Relaxed structures from a DFT study of randomly placed interstitial C atoms in NiAl (Pm-3m); 11.8 per 100 lattice sites, begun on the site that a learned potential chose

They can include metastable forms, forms that only their symmetry keeps from distorting, and reference structures, such as a clean host or a free molecule. Many lattices were held, and may come from another functional. Learned potentials proposed many of the starting structures, and made any amorphous part.

A periodic cell (106 Al and 106 Ni atoms), relaxed in PBEsol with the lattice free:
212
Lattice="0.0014 -11.4425 5.7157 2.8559 -5.7178 -11.4236 14.3087 2.8612 2.8623" pbc="T T T"
Al 4.287 -7.148 -9.994
Ni 2.856 -8.579 -8.566
Ni 5.718 -8.578 -8.565
Ni 2.857 -5.718 -8.567
Ni 5.718 -5.718 -8.566
Ni 8.58 -5.718 -8.565
Ni 11.441 -5.717 -8.563
Al 4.288 -12.87 -7.137
Al 4.288 -10.009 -7.137
Al 7.149 -10.009 -7.136
Al 4.288 -7.149 -7.138
Al 7.15 -7.148 -7.137
Al 10.011 -7.148 -7.135
Al 12.872 -7.147 -7.134
Al 4.289 -4.288 -7.138
Al 7.15 -4.288 -7.137
Al 10.012 -4.288 -7.136
Al 12.873 -4.287 -7.134
Al 15.734 -4.287 -7.133
Ni 2.857 -14.3 -5.709
Ni 5.719 -14.3 -5.708
Ni 2.858 -11.44 -5.709
Ni 5.719 -11.44 -5.708
Ni 8.58 -11.439 -5.707
Ni 11.442 -11.439 -5.706
Ni 2.858 -8.579 -5.71
Ni 5.72 -8.579 -5.709
Ni 8.581 -8.579 -5.708
Ni 11.442 -8.579 -5.706
Ni 14.303 -8.578 -5.705
Ni 2.858 -5.719 -5.711
Ni 5.72 -5.719 -5.71
Ni 8.581 -5.718 -5.708
Ni 11.442 -5.718 -5.707
Ni 14.304 -5.718 -5.705
Ni 2.858 -2.859 -5.711
Ni 5.72 -2.859 -5.71
Ni 8.582 -2.858 -5.709
Ni 11.443 -2.858 -5.707
Ni 14.304 -2.858 -5.706
Al 4.288 -15.73 -4.279
Al 7.15 -15.73 -4.278
Al 4.289 -12.87 -4.28
Al 7.15 -12.87 -4.279
Al 10.012 -12.87 -4.278
Al 12.874 -12.869 -4.276
Al 4.29 -10.01 -4.281
Al 7.151 -10.009 -4.28
Al 10.012 -10.009 -4.278
Al 12.873 -10.009 -4.277
Al 15.735 -10.008 -4.276
Al 4.29 -7.149 -4.281
Al 7.151 -7.149 -4.28
Al 10.012 -7.149 -4.279
Al 12.874 -7.148 -4.277
Al 15.735 -7.148 -4.276
Al 1.428 -4.289 -4.283
Al 4.29 -4.289 -4.282
Al 7.151 -4.289 -4.281
Al 10.013 -4.288 -4.279
Al 12.874 -4.288 -4.278
Al 15.735 -4.288 -4.276
Al 10.013 -1.428 -4.28
Al 12.874 -1.428 -4.278
Al 15.736 -1.427 -4.277
Ni 2.858 -14.301 -2.852
Ni 5.72 -14.3 -2.851
Ni 8.582 -14.3 -2.85
Ni 2.859 -11.44 -2.853
Ni 5.721 -11.44 -2.852
Ni 8.582 -11.44 -2.851
Ni 2.859 -8.58 -2.854
Ni 5.721 -8.58 -2.853
Ni 8.582 -8.58 -2.851
Ni 2.86 -5.72 -2.854
Ni 5.721 -5.719 -2.853
Ni 8.582 -5.719 -2.852
Ni 11.444 -5.719 -2.85
Ni 2.86 -2.859 -2.855
Ni 5.721 -2.859 -2.854
Ni 8.583 -2.859 -2.852
Ni 11.444 -2.859 -2.851
Ni 11.443 -14.3 -2.849
Ni 14.304 -14.3 -2.847
Ni 11.443 -11.44 -2.849
Ni 14.305 -11.439 -2.848
Ni 11.443 -8.579 -2.85
Ni 14.305 -8.579 -2.848
Ni 14.305 -5.719 -2.849
Ni 14.305 -2.858 -2.849
Al 4.29 -12.87 -1.424
Al 7.152 -12.87 -1.422
Al 10.013 -12.87 -1.421
Al 12.875 -12.87 -1.42
Al 15.736 -12.869 -1.418
Al 1.429 -10.01 -1.425
Al 4.291 -10.01 -1.424
Al 7.152 -10.01 -1.423
Al 10.013 -10.01 -1.422
Al 12.875 -10.009 -1.42
Al 15.736 -10.009 -1.419
Al 1.429 -7.15 -1.426
Al 4.291 -7.15 -1.425
Al 7.152 -7.15 -1.423
Al 10.014 -7.149 -1.422
Al 12.875 -7.149 -1.421
Al 15.736 -7.149 -1.42
Al 1.43 -4.29 -1.426
Al 4.291 -4.289 -1.425
Al 7.153 -4.289 -1.424
Al 10.014 -4.289 -1.423
Al 12.875 -4.289 -1.421
Al 15.737 -4.288 -1.42
Al 1.43 -1.43 -1.427
Al 4.291 -1.429 -1.426
Al 7.153 -1.429 -1.425
Al 10.014 -1.429 -1.423
Al 12.876 -1.428 -1.422
Ni 2.86 -11.441 0.003
Ni 5.722 -11.441 0.005
Ni 8.583 -11.441 0.006
Ni 11.444 -11.44 0.008
Ni 14.306 -11.44 0.009
Ni 2.861 -8.581 0.003
Ni 5.722 -8.581 0.004
Ni 8.583 -8.58 0.006
Ni 11.445 -8.58 0.007
Ni 14.306 -8.579 0.008
Ni 2.861 -5.72 0.002
Ni 5.722 -5.72 0.004
Ni 8.584 -5.72 0.005
Ni 11.445 -5.72 0.006
Ni 14.306 -5.719 0.007
Ni 2.861 -2.86 0.002
Ni 5.723 -2.86 0.003
Ni 8.584 -2.86 0.004
Ni 11.445 -2.859 0.006
Ni 14.307 -2.859 0.007
Ni 0 0 0
Ni 2.861 0 0.001
Ni 5.723 0.001 0.002
Ni 8.584 0.001 0.003
Ni 11.446 0.001 0.005
Ni 14.307 0.001 0.006
Al 1.43 -12.871 1.432
Al 4.291 -12.871 1.433
Al 7.153 -12.871 1.434
Al 1.43 -10.011 1.431
Al 4.292 -10.011 1.432
Al 7.153 -10.011 1.434
Al 10.015 -10.01 1.435
Al 12.876 -10.01 1.436
Al 15.737 -10.01 1.437
Al 1.431 -7.151 1.43
Al 4.292 -7.15 1.432
Al 7.154 -7.15 1.433
Al 10.015 -7.15 1.434
Al 12.876 -7.15 1.436
Al 1.431 -4.29 1.43
Al 4.293 -4.29 1.431
Al 7.154 -4.29 1.433
Al 10.015 -4.29 1.434
Al 12.876 -4.289 1.435
Al 4.293 -1.43 1.431
Al 7.154 -1.429 1.432
Al 10.015 -1.429 1.433
Al 12.877 -1.429 1.435
Al 7.155 1.431 1.431
Al 10.016 1.431 1.433
Al 12.877 1.431 1.434
Ni 2.861 -11.442 2.86
Ni 5.723 -11.442 2.861
Ni 8.584 -11.441 2.863
Ni 11.446 -11.441 2.864
Ni 14.307 -11.44 2.865
Ni 2.861 -8.582 2.859
Ni 5.723 -8.581 2.86
Ni 8.585 -8.581 2.862
Ni 11.446 -8.581 2.863
Ni 14.308 -8.58 2.864
Ni 0 -5.722 2.858
Ni 2.862 -5.721 2.859
Ni 5.724 -5.721 2.86
Ni 8.585 -5.721 2.861
Ni 11.446 -5.72 2.863
Ni 14.308 -5.72 2.864
Ni 5.724 -2.86 2.859
Ni 8.585 -2.86 2.861
Ni 11.446 -2.86 2.862
Ni 14.308 -2.859 2.864
Ni 11.447 0.001 2.862
Ni 14.308 0.001 2.863
Al 1.431 -10.012 4.288
Al 4.293 -10.012 4.289
Al 7.155 -10.011 4.29
Al 10.016 -10.011 4.291
Al 12.877 -10.011 4.293
Al 4.293 -7.151 4.288
Al 7.155 -7.151 4.289
Al 10.016 -7.151 4.291
Al 12.878 -7.15 4.292
Al 7.155 -4.291 4.289
Al 10.016 -4.29 4.29
Al 12.878 -4.29 4.292
Al 12.878 -1.43 4.291
Ni 5.724 -8.582 5.717
Ni 8.586 -8.581 5.718
Ni 11.447 -8.581 5.72
Ni 14.309 -8.581 5.721
Ni 11.448 -5.721 5.719
Ni 14.309 -5.721 5.72
Al 12.879 -7.151 7.149
